Relaxed crystal structures

BaGaGeH (P3m1), relaxed in HSE06:
{"group": "P3m1", "cell": {"a": 4.34, "c": 5.214}, "sites": [["Ba", "1a", 0, 0, 0], ["Ga", "1b", "1/3", "2/3", 0.452], ["Ge", "1c", "2/3", "1/3", 0.5551], ["H", "1b", "1/3", "2/3", 0.1208]]}

BaTlGeH (P3m1), relaxed in HSE06:
{"group": "P3m1", "cell": {"a": 4.613, "c": 5.333}, "sites": [["Ba", "1a", 0, 0, 0], ["Tl", "1b", "1/3", "2/3", 0.4617], ["Ge", "1c", "2/3", "1/3", 0.589], ["H", "1b", "1/3", "2/3", 0.0777]]}

BaGaPbH (P3m1), relaxed in HSE06:
{"group": "P3m1", "cell": {"a": 4.646, "c": 5.391}, "sites": [["Ba", "1a", 0, 0, 0], ["Ga", "1b", "1/3", "2/3", 0.402], ["Pb", "1c", "2/3", "1/3", 0.5458], ["H", "1b", "1/3", "2/3", 0.0807]]}

BaAlPbH (P3m1), relaxed in HSE06:
{"group": "P3m1", "cell": {"a": 4.649, "c": 5.35}, "sites": [["Ba", "1a", 0, 0, 0], ["Al", "1b", "1/3", "2/3", 0.4225], ["Pb", "1c", "2/3", "1/3", 0.5512], ["H", "1b", "1/3", "2/3", 0.1013]]}

SrGaPbH (P3m1), relaxed in HSE06:
{"group": "P3m1", "cell": {"a": 4.537, "c": 5.143}, "sites": [["Sr", "1a", 0, 0, 0], ["Ga", "1b", "1/3", "2/3", 0.3896], ["Pb", "1c", "2/3", "1/3", 0.5529], ["H", "1b", "1/3", "2/3", 0.0542]]}

SrAlPbH (P3m1), relaxed in HSE06:
{"group": "P3m1", "cell": {"a": 4.547, "c": 5.133}, "sites": [["Sr", "1a", 0, 0, 0], ["Al", "1b", "1/3", "2/3", 0.4159], ["Pb", "1c", "2/3", "1/3", 0.5595], ["H", "1b", "1/3", "2/3", 0.0809]]}
